Relaxed structures: F-43m AlAs(111)B on P63/mmc InSe(0001)

4 cells of AlAs(111)B on 4 of InSe(0001), with [01-1] along [11-20]; the film is strained by +0.5% and +0.5% in the plane and −0.2% along its normal. The learned potential PET-MAD placed the film on the substrate, for up to three pairs of terminations. DFT then relaxed up to 6 Å on each side of the interface, with the rest of the substrate held and the rest of the film rigid, and the same atoms of each slab alone.

The interface (28 Al, 28 As, 24 In and 24 Se atoms), relaxed in r2SCAN+rVV10:
104
Lattice="8.0513 0 0 -4.0256 6.9726 0 0 0 60.48" pbc="T T F"
Se 0.006 2.33 7.611
Se 4.032 2.33 7.611
Se -2.006 5.816 7.611
Se 2.019 5.816 7.611
In 2.019 1.17 8.88
In 6.044 1.17 8.88
In 0.006 4.656 8.88
In 4.032 4.656 8.88
In 2.013 1.162 11.678
In 6.038 1.162 11.678
In 0 4.648 11.678
In 4.026 4.648 11.678
Se 0 2.324 12.946
Se 4.026 2.324 12.946
Se -2.013 5.81 12.946
Se 2.013 5.81 12.946
Se 2.013 1.162 16.075
Se 6.038 1.162 16.075
Se 0 4.648 16.075
Se 4.026 4.648 16.075
In 0 2.324 17.342
In 4.026 2.324 17.342
In -2.013 5.81 17.342
In 2.013 5.81 17.342
In 0 2.324 20.133
In 4.026 2.324 20.133
In -2.013 5.81 20.133
In 2.013 5.81 20.133
Se 2.013 1.162 21.401
Se 6.038 1.162 21.401
Se 0 4.648 21.401
Se 4.026 4.648 21.401
Se 0 2.324 24.53
Se 4.026 2.324 24.53
Se -2.013 5.81 24.53
Se 2.013 5.81 24.53
In 2.012 1.174 25.787
In 6.037 1.164 25.819
In 0.008 4.645 25.788
In 4.016 4.645 25.788
In 6.053 1.167 28.619
In 2.026 1.32 28.574
In 0.148 4.578 28.575
In 3.909 4.581 28.577
Se -1.994 5.818 29.598
Se 0.006 2.325 29.927
Se 4.049 2.325 29.924
Se 2.028 5.826 29.929
Al -1.978 5.849 32.088
As 2.034 3.54 32.963
As 3.958 0 33.12
As -1.99 3.64 33.126
As -3.899 6.965 33.112
Al 6.068 1.21 33.734
Al 2.036 1.349 34.042
Al 0.137 4.635 34.049
Al 3.933 4.634 34.045
As 6.051 1.223 36.271
As 2.025 1.23 36.473
As 0.017 4.709 36.478
As 4.033 4.709 36.475
Al 0.01 2.388 37.232
Al 4.036 2.388 37.232
Al -2.003 5.874 37.232
Al 2.023 5.874 37.232
As 0.01 2.388 39.687
As 4.036 2.388 39.687
As -2.003 5.874 39.687
As 2.023 5.874 39.687
Al 0.01 0.064 40.498
Al 4.036 0.064 40.498
Al -2.003 3.55 40.498
Al 2.023 3.55 40.498
As 0.01 0.064 42.954
As 4.036 0.064 42.954
As -2.003 3.55 42.954
As 2.023 3.55 42.954
Al 2.023 1.226 43.765
Al 6.048 1.226 43.765
Al 0.01 4.712 43.765
Al 4.036 4.712 43.765
As 2.023 1.226 46.22
As 6.048 1.226 46.22
As 0.01 4.712 46.22
As 4.036 4.712 46.22
Al 0.01 2.388 47.031
Al 4.036 2.388 47.031
Al -2.003 5.874 47.031
Al 2.023 5.874 47.031
As 0.003 2.385 49.478
As 4.051 2.384 49.478
As -1.999 5.877 49.479
As 2.028 5.891 49.477
Al 2.028 3.555 50.228
Al 0.014 0.069 50.349
Al 4.042 0.067 50.347
Al -1.999 3.551 50.349
As 2.027 3.549 52.735
As 4.257 0.188 52.815
As 7.852 0.187 52.816
Al 2.029 1.051 52.845
As 6.053 3.301 52.816
Al -0.136 4.798 52.845
Al 4.191 4.798 52.85

The strained slab of F-43m AlAs(111)B alone (28 Al and 28 As atoms), relaxed in r2SCAN+rVV10:
56
Lattice="8.0513 0 0 -4.0256 6.9726 0 0 0 34.56" pbc="T T F"
Al 2.067 5.875 6.951
As -1.968 3.553 7.682
As 4.168 0.011 7.914
As 8.009 0.017 7.92
As 2.057 3.656 7.917
Al 2.062 1.229 8.471
Al 6.084 1.397 8.806
Al -0.1 4.631 8.805
Al 4.216 4.631 8.809
As 2.057 1.229 11.019
As 6.08 1.233 11.233
As 0.039 4.715 11.232
As 4.071 4.715 11.236
Al 0.041 2.393 11.987
Al 4.067 2.393 11.987
Al -1.972 5.879 11.987
Al 2.054 5.879 11.987
As 0.041 2.393 14.442
As 4.067 2.393 14.442
As -1.972 5.879 14.442
As 2.054 5.879 14.442
Al 0.041 0.068 15.253
Al 4.067 0.068 15.253
Al -1.972 3.555 15.253
Al 2.054 3.555 15.253
As 0.041 0.068 17.709
As 4.067 0.068 17.709
As -1.972 3.555 17.709
As 2.054 3.555 17.709
Al 2.054 1.23 18.519
Al 6.08 1.23 18.519
Al 0.041 4.717 18.519
Al 4.067 4.717 18.519
As 2.054 1.23 20.975
As 6.08 1.23 20.975
As 0.041 4.717 20.975
As 4.067 4.717 20.975
Al 0.041 2.393 21.786
Al 4.067 2.393 21.786
Al -1.972 5.879 21.786
Al 2.054 5.879 21.786
As 0.034 2.389 24.233
As 4.082 2.388 24.233
As -1.968 5.881 24.234
As 2.059 5.896 24.232
Al 2.059 3.559 24.983
Al 0.045 0.073 25.104
Al 4.073 0.071 25.102
Al -1.967 3.556 25.104
As 2.058 3.554 27.49
As 4.288 0.192 27.57
As 7.883 0.192 27.571
Al 2.06 1.056 27.6
As 6.085 3.306 27.571
Al -0.105 4.803 27.6
Al 4.222 4.802 27.604

The interface (28 Al, 28 As, 24 In and 24 Se atoms), relaxed in r2SCAN+rVV10:
104
Lattice="8.0513 0 0 -4.0256 6.9726 0 0 0 61.44" pbc="T T F"
Se 0.006 2.33 6.842
Se 4.032 2.33 6.842
Se -2.006 5.816 6.842
Se 2.019 5.816 6.842
In 2.019 1.17 8.112
In 6.044 1.17 8.112
In 0.006 4.656 8.112
In 4.032 4.656 8.112
In 2.013 1.162 10.91
In 6.038 1.162 10.91
In 0 4.648 10.91
In 4.026 4.648 10.91
Se 0 2.324 12.177
Se 4.026 2.324 12.177
Se -2.013 5.81 12.177
Se 2.013 5.81 12.177
Se 2.013 1.162 15.306
Se 6.038 1.162 15.306
Se 0 4.648 15.306
Se 4.026 4.648 15.306
In 0 2.324 16.574
In 4.026 2.324 16.574
In -2.013 5.81 16.574
In 2.013 5.81 16.574
In 0 2.324 19.365
In 4.026 2.324 19.365
In -2.013 5.81 19.365
In 2.013 5.81 19.365
Se 2.013 1.162 20.633
Se 6.038 1.162 20.633
Se 0 4.648 20.633
Se 4.026 4.648 20.633
Se 0 2.324 23.762
Se 4.026 2.324 23.762
Se -2.013 5.81 23.762
Se 2.013 5.81 23.762
In 2.012 1.163 25.03
In 6.037 1.163 25.031
In -0.002 4.65 25.016
In 4.024 4.65 25.031
In 2.027 1.169 27.818
In 6.038 1.169 27.82
In 4.031 4.645 27.819
In 0.006 4.651 27.798
Se 0.01 2.331 29.075
Se 4.034 2.327 29.084
Se -2 5.811 29.076
Se 2.015 5.809 29.077
As 6.163 1.145 32.161
As 2.022 1.15 32.162
As 4.088 4.729 32.164
Al 0.07 0.016 33.21
Al 4.092 0.574 33.234
Al 2.57 3.219 33.238
Al 5.622 3.225 33.234
As -1.904 3.522 35.612
As 2.053 3.522 35.615
As 0.075 6.949 35.614
As 0.075 0.015 35.655
Al 0.076 2.318 36.436
Al 4.102 2.339 36.417
Al -1.954 5.836 36.436
Al 2.107 5.836 36.437
As 0.083 2.335 38.89
As 4.108 2.335 38.89
As -1.93 5.821 38.89
As 2.095 5.821 38.89
Al 2.095 1.173 39.701
Al 6.121 1.173 39.701
Al 0.082 4.659 39.701
Al 4.108 4.659 39.701
As 2.095 1.173 42.156
As 6.121 1.173 42.156
As 0.082 4.659 42.156
As 4.108 4.659 42.156
Al 0.083 0.011 42.967
Al 4.108 0.011 42.967
Al -1.93 3.497 42.967
Al 2.095 3.497 42.967
As 0.083 0.011 45.422
As 4.108 0.011 45.422
As -1.93 3.497 45.422
As 2.095 3.497 45.422
Al 0.083 2.335 46.233
Al 4.108 2.335 46.233
Al -1.93 5.821 46.233
Al 2.095 5.821 46.233
As 0.083 2.335 48.689
As 4.108 2.335 48.689
As -1.93 5.821 48.689
As 2.095 5.821 48.689
Al 4.099 4.65 49.347
Al 2.076 1.178 49.427
Al 6.144 1.182 49.451
Al 0.075 4.647 49.712
As 6.036 1.224 51.846
As 4.083 4.646 51.789
As 2.088 1.175 51.868
Al 0.039 0.015 51.999
As 0.027 4.674 52.479
Al 2.199 3.446 52.871
Al 5.85 3.381 52.95
Al 4.08 0.336 53.021
As 4.016 2.405 54.594

The strained slab of F-43m AlAs(111)B alone (28 Al and 28 As atoms), relaxed in r2SCAN+rVV10:
56
Lattice="8.0513 0 0 -4.0256 6.9726 0 0 0 35.84" pbc="T T F"
As 2.031 1.158 6.71
As 6.174 1.151 6.708
As 4.095 4.735 6.71
Al 0.08 0.02 7.767
Al 4.101 0.568 7.776
Al 2.567 3.233 7.78
Al 5.641 3.237 7.775
As 0.083 0.018 10.209
As -1.895 3.523 10.158
As 2.061 3.524 10.162
As 0.084 6.951 10.159
Al 0.084 2.32 10.988
Al 4.11 2.341 10.967
Al -1.946 5.837 10.987
Al 2.116 5.838 10.988
As 0.091 2.334 13.441
As 4.116 2.334 13.441
As -1.922 5.821 13.441
As 2.104 5.821 13.441
Al 2.104 1.172 14.252
Al 6.129 1.172 14.252
Al 0.091 4.659 14.252
Al 4.117 4.659 14.252
As 2.104 1.172 16.707
As 6.129 1.172 16.707
As 0.091 4.659 16.707
As 4.117 4.659 16.707
Al 0.091 0.01 17.518
Al 4.116 0.01 17.518
Al -1.922 3.497 17.518
Al 2.104 3.497 17.518
As 0.091 0.01 19.973
As 4.116 0.01 19.973
As -1.922 3.497 19.973
As 2.104 3.497 19.973
Al 0.091 2.334 20.784
Al 4.116 2.334 20.784
Al -1.922 5.821 20.784
Al 2.104 5.821 20.784
As 0.091 2.334 23.239
As 4.116 2.334 23.239
As -1.922 5.821 23.239
As 2.104 5.821 23.239
Al 4.108 4.65 23.897
Al 2.084 1.178 23.978
Al 6.153 1.182 24.002
Al 0.083 4.647 24.263
As 4.091 4.646 26.34
As 2.096 1.175 26.419
As 6.045 1.224 26.397
Al 0.047 0.015 26.55
As 0.036 4.673 27.03
Al 2.207 3.445 27.421
Al 5.859 3.38 27.501
Al 4.089 0.336 27.572
As 4.024 2.405 29.145
